Relaxed surfaces of GeS2 (I-42d)

Miller indices refer to the conventional cell with roughly a = 19.3 Å, c = 15.5 Å. A slab's termination, or an adsorbate's site, needn't be the most stable one. Unless it was free, the lattice is the bulk crystal's, which may come from another functional.

A (001) slab (24 Ge and 48 S atoms), relaxed in r2SCAN with the first 42 atoms held:
72
Lattice="18.8316 0 0 0 18.8316 0 0 0 31.8404" pbc="T T F"
S 14.807 1.882 11.218
S 4.025 16.95 11.218
Ge 16.654 0.657 11.473
Ge 2.177 18.174 11.473
S 18.414 1.879 12.087
S 0.418 16.953 12.087
S 6.573 0.538 12.682
S 12.259 18.294 12.682
Ge 14.124 0.667 12.955
Ge 4.708 18.164 12.955
S 2.843 0.538 13.229
S 15.989 18.294 13.229
S 9.833 1.879 13.823
S 8.998 16.953 13.823
Ge 11.593 0.657 14.437
Ge 7.239 18.174 14.437
S 13.441 1.882 14.693
S 5.391 16.95 14.693
S 7.534 4.025 15.485
S 11.298 14.807 15.485
Ge 8.758 2.177 15.741
Ge 10.073 16.654 15.741
S 7.537 0.418 16.355
S 11.295 18.414 16.355
S 9.954 6.573 16.949
S 8.878 12.259 16.949
Ge 8.749 4.708 17.223
Ge 10.083 14.124 17.223
S 9.954 2.843 17.496
S 8.878 15.989 17.496
S 7.537 8.998 18.09
S 11.295 9.833 18.09
Ge 8.758 7.239 18.705
Ge 10.073 11.593 18.705
S 7.534 5.391 18.96
S 11.298 13.441 18.96
S 13.441 7.534 19.753
S 5.391 11.298 19.753
Ge 11.593 8.758 20.008
Ge 7.239 10.073 20.008
S 9.833 7.537 20.623
S 8.998 11.295 20.623
S 1.894 5.442 7.015
S 16.937 13.389 7.015
Ge 0.845 7.422 7.385
Ge 17.987 11.41 7.385
S 18.319 2.918 8.452
S 0.513 15.913 8.452
Ge 0.737 4.753 8.773
Ge 18.094 14.078 8.773
S 18.471 6.641 9.145
S 0.36 12.19 9.145
S 1.87 0.409 9.551
S 16.961 18.422 9.551
Ge 0.678 2.185 10.181
Ge 18.153 16.646 10.181
S 1.96 3.986 10.475
S 16.872 14.846 10.475
S 2.727 8.975 20.591
S 16.104 9.856 20.591
Ge 14.223 8.911 21.317
Ge 4.609 9.92 21.317
S 6.497 8.759 21.648
S 12.334 10.072 21.648
S 18.567 7.574 22.231
S 0.265 11.258 22.231
Ge 16.891 9.074 22.527
Ge 1.941 9.757 22.527
S 15.002 8.124 23.256
S 3.829 10.708 23.256
S 1.067 8.075 23.714
S 17.765 10.756 23.714
